Relaxed surfaces of OsSbAs (Pmn21)

Miller indices refer to the conventional cell with roughly a = 3.1 Å, b = 5.7 Å, c = 6.4 Å. A slab's termination, or an adsorbate's site, needn't be the most stable one. Unless it was free, the lattice is the bulk crystal's, which may come from another functional.

A (110) slab (10 As, 10 Os and 10 Sb atoms), relaxed in r2SCAN+rVV10:
30
Lattice="6.4511 0 0 0 6.4875 0 0 0 26.354" pbc="T T F"
Sb 5.576 0.342 7.169
As 4.173 3.631 7.308
Os 6.334 2.767 7.79
Os 3.299 5.796 7.87
Sb 2.329 1.744 7.975
As 0.955 4.955 8.068
Sb 5.588 1.847 10.02
As 4.181 5.191 9.979
Os 0.016 4.403 10.366
Os 3.198 0.92 10.511
As 0.938 0.092 10.945
Sb 2.38 3.39 10.853
As 4.137 0.201 12.686
Sb 5.604 3.4 12.71
Os 6.443 5.884 13.126
Os 3.218 2.429 13.228
Sb 2.378 4.913 13.644
As 0.912 1.624 13.668
As 4.163 1.733 15.409
Sb 5.606 4.923 15.501
Os 6.423 0.905 15.843
Os 3.242 3.91 15.988
Sb 2.362 6.466 16.334
As 0.955 3.122 16.375
As 4.18 3.358 18.286
Sb 5.555 0.081 18.379
Os 0.073 2.516 18.484
Os 3.108 5.546 18.564
As 0.947 4.682 19.046
Sb 2.35 1.483 19.185

A (001) slab (4 As, 4 Os and 4 Sb atoms), relaxed in r2SCAN+rVV10 with the first 6 atoms held:
12
Lattice="3.1313 0 0 0 5.6818 0 0 0 25.8283" pbc="T T F"
Sb 0 5.228 10.416
Os 1.566 1.54 11.26
As 0 3.221 12.187
Sb 1.566 0.454 13.641
Os 0 4.142 14.486
As 1.566 2.461 15.413
Sb 1.566 0.369 6.997
Os 0 4.167 8.161
As 1.566 2.427 8.924
Sb 0 5.23 16.912
Os 1.566 1.618 17.593
As 0 3.183 18.662

A (011) slab (8 As, 8 Os and 8 Sb atoms), relaxed in r2SCAN+rVV10 with the first 12 atoms held:
24
Lattice="3.1313 0 0 0 8.5965 0 0 0 31.1002" pbc="T T F"
Sb 0 5.428 11.454
As 1.566 8.446 12.68
Os 0 1.656 13.329
Os 1.566 6.112 13.508
Sb 1.566 3.608 14.267
As 0 6.528 15.383
Sb 0 0.587 15.718
As 1.566 3.605 16.944
Os 0 5.412 17.593
Os 1.566 1.271 17.772
Sb 1.566 7.363 18.531
As 0 1.687 19.646
Sb 0 0.844 7.456
As 1.566 4.697 8.52
Os 0 6.497 9.082
Os 1.566 2.348 9.191
Sb 1.566 8.422 10.052
As 0 2.745 11.074
Sb 0 4.37 20.033
As 1.566 7.432 21.114
Os 0 0.552 21.818
Os 1.566 5.146 22.073
Sb 1.566 2.526 22.895
As 0 6.599 23.368

A (100) slab (20 As, 20 Os and 20 Sb atoms), relaxed in r2SCAN+rVV10:
60
Lattice="6.4511 0 0 0 11.3636 0 0 0 30.0367" pbc="T T F"
Sb 2.335 6.073 7.126
As 4.213 8.108 7.244
Os 6.437 7.227 7.32
Sb 5.571 5.229 8.62
As 0.967 8.871 8.702
Sb 5.549 10.946 8.735
As 0.99 3.278 8.91
Os 3.115 4.281 8.909
Os 3.298 9.683 8.858
Sb 2.385 0.416 10.162
As 4.128 2.468 10.224
Os 6.444 1.532 10.291
Sb 2.364 6.185 10.383
Os 6.44 7.246 10.368
As 4.181 8.142 10.405
As 0.955 3.207 11.897
Os 3.242 4.115 11.897
Sb 5.62 5.218 11.859
As 0.903 8.924 11.909
Os 3.194 9.839 11.907
Sb 5.571 10.928 11.878
Sb 2.37 0.461 13.416
Os 6.439 1.546 13.436
As 4.145 2.458 13.449
Sb 2.374 6.125 13.467
Os 6.439 7.223 13.461
As 4.136 8.143 13.463
As 0.92 3.22 15.019
Os 3.216 4.141 15.021
Sb 5.596 5.233 15.011
As 0.92 8.902 15.018
Os 3.216 9.822 15.016
Sb 5.596 10.915 15.025
Sb 2.374 0.443 16.57
Os 6.439 1.542 16.576
As 4.136 2.461 16.574
Sb 2.37 6.143 16.621
Os 6.439 7.228 16.601
As 4.145 8.14 16.588
As 0.903 3.242 18.128
Os 3.194 4.157 18.129
As 0.955 8.888 18.14
Os 3.242 9.796 18.14
Sb 5.571 5.246 18.158
Sb 5.62 10.9 18.177
As 4.181 2.46 19.632
Sb 2.364 0.503 19.654
Os 6.44 1.564 19.669
Os 6.444 7.214 19.746
As 4.128 8.15 19.812
Sb 2.385 6.098 19.875
As 0.99 8.96 21.126
Os 3.115 9.963 21.128
Os 3.298 4.001 21.179
As 0.967 3.189 21.335
Sb 5.549 5.264 21.302
Sb 5.571 10.911 21.417
Os 6.437 1.545 22.717
As 4.213 2.426 22.793
Sb 2.335 0.391 22.911
